Relaxed crystal structures

MgTi5Al4 (P4/m), relaxed in r2SCAN:
{"group": "P4/m", "cell": {"a": 6.33, "c": 4.195}, "sites": [["Mg", "1a", 0, 0, 0], ["Al", "4j", 0.4033, 0.2014, 0], ["Ti", "1d", 0.5, 0.5, 0.5], ["Ti", "4k", 0.1033, 0.3051, 0.5]]}

ScMgNb2Al3 (P-6m2), relaxed in r2SCAN:
{"group": "P-6m2", "cell": {"a": 5.255, "c": 5.228}, "sites": [["Al", "3j", 0.4985, 0.5015, 0], ["Nb", "2g", 0, 0, 0.2625], ["Sc", "1d", "1/3", "2/3", 0.5], ["Mg", "1f", "2/3", "1/3", 0.5]]}

ScMgTi2Al3 (P-6m2), relaxed in r2SCAN:
{"group": "P-6m2", "cell": {"a": 5.246, "c": 5.312}, "sites": [["Al", "3j", 0.4985, 0.5015, 0], ["Ti", "2g", 0, 0, 0.2422], ["Sc", "1d", "1/3", "2/3", 0.5], ["Mg", "1f", "2/3", "1/3", 0.5]]}

ScMgV2Al3 (P-6m2), relaxed in r2SCAN:
{"group": "P-6m2", "cell": {"a": 5.148, "c": 5.216}, "sites": [["Al", "3j", 0.499, 0.501, 0], ["V", "2g", 0, 0, 0.2537], ["Sc", "1d", "1/3", "2/3", 0.5], ["Mg", "1f", "2/3", "1/3", 0.5]]}

MgZr3Al3 (P-6m2), relaxed in r2SCAN:
{"group": "P-6m2", "cell": {"a": 5.403, "c": 5.416}, "sites": [["Al", "3j", 0.4961, 0.5039, 0], ["Zr", "2g", 0, 0, 0.2552], ["Zr", "1d", "1/3", "2/3", 0.5], ["Mg", "1f", "2/3", "1/3", 0.5]]}

MgZrNb2Al3 (P-6m2), relaxed in r2SCAN:
{"group": "P-6m2", "cell": {"a": 5.223, "c": 5.287}, "sites": [["Al", "3j", 0.4982, 0.5018, 0], ["Nb", "2g", 0, 0, 0.2636], ["Zr", "1d", "1/3", "2/3", 0.5], ["Mg", "1f", "2/3", "1/3", 0.5]]}

MgZr2Nb2Al5 (R-3m), relaxed in r2SCAN:
{"group": "R-3m", "cell": {"a": 5.254, "c": 44.547}, "sites": [["Al", "3a", 0, 0, 0], ["Al", "9d", 0.5, 0, 0.5], ["Al", "18h", 0.8305, 0.1695, 0.0498], ["Zr", "6c", 0, 0, 0.3463], ["Zr", "6c", 0, 0, 0.2246], ["Nb", "6c", 0, 0, 0.4131], ["Nb", "6c", 0, 0, 0.4692], ["Mg", "6c", 0, 0, 0.108]]}

ScMgZrNb2Al5 (R-3m), relaxed in PBEsol:
{"group": "R-3m", "cell": {"a": 5.24, "c": 44.098}, "sites": [["Al", "3a", 0, 0, 0], ["Al", "9d", 0.5, 0, 0.5], ["Al", "18h", 0.8304, 0.1696, 0.0498], ["Zr", "6c", 0, 0, 0.3464], ["Sc", "6c", 0, 0, 0.2247], ["Nb", "6c", 0, 0, 0.4133], ["Nb", "6c", 0, 0, 0.4693], ["Mg", "6c", 0, 0, 0.1078]]}

ScMgHfNb2Al5 (R-3m), relaxed in PBEsol:
{"group": "R-3m", "cell": {"a": 5.224, "c": 44.203}, "sites": [["Al", "3a", 0, 0, 0], ["Al", "9d", 0.5, 0, 0.5], ["Al", "18h", 0.8306, 0.1694, 0.0508], ["Sc", "6c", 0, 0, 0.3468], ["Hf", "6c", 0, 0, 0.2244], ["Nb", "6c", 0, 0, 0.4133], ["Nb", "6c", 0, 0, 0.469], ["Mg", "6c", 0, 0, 0.1084]]}

ScMgZrNb2Al5 (R-3m), relaxed in r2SCAN:
{"group": "R-3m", "cell": {"a": 5.267, "c": 44.505}, "sites": [["Al", "3a", 0, 0, 0], ["Al", "9d", 0.5, 0, 0.5], ["Al", "18h", 0.8307, 0.1693, 0.0505], ["Sc", "6c", 0, 0, 0.3469], ["Zr", "6c", 0, 0, 0.2245], ["Nb", "6c", 0, 0, 0.4131], ["Nb", "6c", 0, 0, 0.4692], ["Mg", "6c", 0, 0, 0.1083]]}

Sc2Mg2Zr2Nb4NiAl9 (R-3m), relaxed in r2SCAN:
{"group": "R-3m", "cell": {"a": 5.271, "c": 43.372}, "sites": [["Ni", "3a", 0, 0, 0], ["Al", "9d", 0.5, 0, 0.5], ["Al", "18h", 0.8319, 0.1681, 0.0472], ["Sc", "6c", 0, 0, 0.3468], ["Zr", "6c", 0, 0, 0.2257], ["Nb", "6c", 0, 0, 0.4118], ["Nb", "6c", 0, 0, 0.468], ["Mg", "6c", 0, 0, 0.1068]]}

Sc2Mg2Zr2Nb4CuAl9 (R-3m), relaxed in PBEsol:
{"group": "R-3m", "cell": {"a": 5.253, "c": 43.279}, "sites": [["Cu", "3a", 0, 0, 0], ["Al", "9d", 0.5, 0, 0.5], ["Al", "18h", 0.8309, 0.1691, 0.048], ["Sc", "6c", 0, 0, 0.3471], ["Zr", "6c", 0, 0, 0.2252], ["Nb", "6c", 0, 0, 0.4122], ["Nb", "6c", 0, 0, 0.4682], ["Mg", "6c", 0, 0, 0.107]]}

Sc3Mg2Zr2Nb4Al9 (R3m), relaxed in r2SCAN:
{"group": "R3m", "cell": {"a": 5.319, "c": 44.428}, "sites": [["Mg", "3a", 0, 0, 0], ["Mg", "3a", 0, 0, 0.1079], ["Al", "9b", 0.4988, 0.5012, 0.4994], ["Al", "9b", 0.8298, 0.1702, 0.0502], ["Al", "9b", 0.1697, 0.8303, 0.9496], ["Zr", "3a", 0, 0, 0.3464], ["Zr", "3a", 0, 0, 0.6531], ["Sc", "3a", 0, 0, 0.7747], ["Sc", "3a", 0, 0, 0.2242], ["Sc", "3a", 0, 0, 0.8919], ["Nb", "3a", 0, 0, 0.4134], ["Nb", "3a", 0, 0, 0.4685], ["Nb", "3a", 0, 0, 0.5305], ["Nb", "3a", 0, 0, 0.5857]]}

Sc2Mg2Zr4Nb2Al9 (P-6m2), relaxed in r2SCAN:
{"group": "P-6m2", "cell": {"a": 5.369, "c": 13.977}, "sites": [["Sc", "1c", "1/3", "2/3", 0], ["Sc", "1e", "2/3", "1/3", 0], ["Nb", "2g", 0, 0, 0.0873], ["Al", "6n", 0.5031, 0.4969, 0.1837], ["Zr", "2g", 0, 0, 0.3014], ["Mg", "2h", "1/3", "2/3", 0.343], ["Zr", "2i", "2/3", "1/3", 0.3837], ["Al", "3k", 0.1609, 0.8391, 0.5]]}

Sc2Nb2Al3 (P6/mmm), relaxed in r2SCAN:
{"group": "P6/mmm", "cell": {"a": 5.295, "c": 5.231}, "sites": [["Sc", "2c", "1/3", "2/3", 0], ["Nb", "2e", 0, 0, 0.232], ["Al", "3g", 0.5, 0, 0.5]]}

Sc2Mg2Zr4Nb2Al9 (R-3m), relaxed in r2SCAN:
{"group": "R-3m", "cell": {"a": 5.383, "c": 41.93}, "sites": [["Nb", "6c", 0, 0, 0.0286], ["Zr", "6c", 0, 0, 0.3327], ["Al", "18h", 0.4963, 0.5037, 0.0603], ["Sc", "6c", 0, 0, 0.1007], ["Mg", "6c", 0, 0, 0.2199], ["Zr", "6c", 0, 0, 0.4615], ["Al", "9d", 0.5, 0, 0.5]]}
